Relaxed structures from a DFT study of gaseous BH3(py); name: trihydrido(pyridine)boron

They can include metastable forms and fragments. An ion may have rearranged or come apart. Learned potentials proposed many of the starting structures.

The neutral form of BH3(py) (1 B, 5 C, 8 H and 1 N atoms, singlet), relaxed in ωB97X-D3(BJ):
15
pbc="F F F"
B -2.259 0.184 -0.27
H -2.439 1.381 -0.409
H -2.538 -0.451 -1.269
H -2.767 -0.253 0.744
C 0.145 -0.041 -1.145
C 1.527 -0.126 -1.026
C 2.093 -0.148 0.248
C 1.251 -0.086 1.357
C -0.121 -0.004 1.154
N -0.656 0.02 -0.073
H -0.365 -0.023 -2.108
H 2.143 -0.176 -1.926
H 3.177 -0.217 0.374
H 1.646 -0.104 2.375
H -0.838 0.044 1.974

The cation of BH3(py) (1 B, 5 C, 8 H and 1 N atoms, charge +1, doublet), relaxed in ωB97X-D3(BJ):
15
pbc="F F F"
B 0.378 1.933 0.874
H 1.246 1.889 1.808
H 0.29 2.923 0.233
H 0.072 1.981 2.112
C 0.203 -0.559 0.955
C -0.045 -1.785 0.371
C -0.398 -1.831 -0.983
C -0.492 -0.642 -1.709
C -0.233 0.557 -1.069
N 0.109 0.593 0.242
H 0.483 -0.46 2.005
H 0.039 -2.693 0.97
H -0.599 -2.791 -1.467
H -0.765 -0.638 -2.766
H -0.289 1.521 -1.576

The anion of BH3(py) (1 B, 5 C, 8 H and 1 N atoms, charge -1, doublet), relaxed in ωB97X-D3(BJ):
15
pbc="F F F"
B 0.414 1.958 1.063
H 1.325 1.802 1.879
H 0.712 2.821 0.234
H -0.627 2.283 1.653
C 0.312 -0.616 0.95
C 0.025 -1.816 0.351
C -0.428 -1.872 -1.003
C -0.559 -0.608 -1.659
C -0.258 0.559 -1.005
N 0.191 0.6 0.301
H 0.66 -0.55 1.983
H 0.153 -2.733 0.937
H -0.667 -2.815 -1.5
H -0.902 -0.548 -2.698
H -0.351 1.535 -1.486

The neutral form of BH2(py) (1 B, 5 C, 7 H and 1 N atoms, doublet), relaxed in ωB97X-D3(BJ):
14
pbc="F F F"
B 0.224 1.974 1.191
H 0.525 1.911 2.348
H 0.034 3.009 0.62
C 0.297 -0.489 1.065
C 0.166 -1.659 0.37
C -0.189 -1.658 -1
C -0.401 -0.399 -1.611
C -0.265 0.761 -0.901
N 0.087 0.766 0.462
H 0.568 -0.448 2.119
H 0.344 -2.598 0.9
H -0.296 -2.588 -1.56
H -0.676 -0.33 -2.666
H -0.419 1.748 -1.336

The cation of BH2(py) (1 B, 5 C, 7 H and 1 N atoms, charge +1, singlet), relaxed in ωB97X-D3(BJ):
14
pbc="F F F"
B 0.236 1.986 1.201
H 0.54 1.888 2.344
H 0.039 2.996 0.61
C 0.297 -0.476 1.054
C 0.164 -1.666 0.367
C -0.193 -1.629 -0.985
C -0.409 -0.398 -1.616
C -0.263 0.761 -0.882
N 0.085 0.718 0.434
H 0.572 -0.425 2.108
H 0.339 -2.611 0.885
H -0.303 -2.56 -1.549
H -0.689 -0.339 -2.67
H -0.415 1.756 -1.303

The anion of BH2(py) (1 B, 5 C, 7 H and 1 N atoms, charge -1, singlet), relaxed in ωB97X-D3(BJ):
14
pbc="F F F"
B 0.731 1.928 1.029
H 1.238 1.86 2.126
H 0.523 2.998 0.501
C 0.675 -0.563 0.857
C -0.094 -1.62 0.457
C -1.033 -1.521 -0.61
C -0.902 -0.332 -1.385
C -0.133 0.725 -0.983
N 0.417 0.763 0.351
H 1.429 -0.624 1.645
H 0.084 -2.587 0.947
H -1.574 -2.394 -0.985
H -1.374 -0.263 -2.375
H 0.015 1.629 -1.576
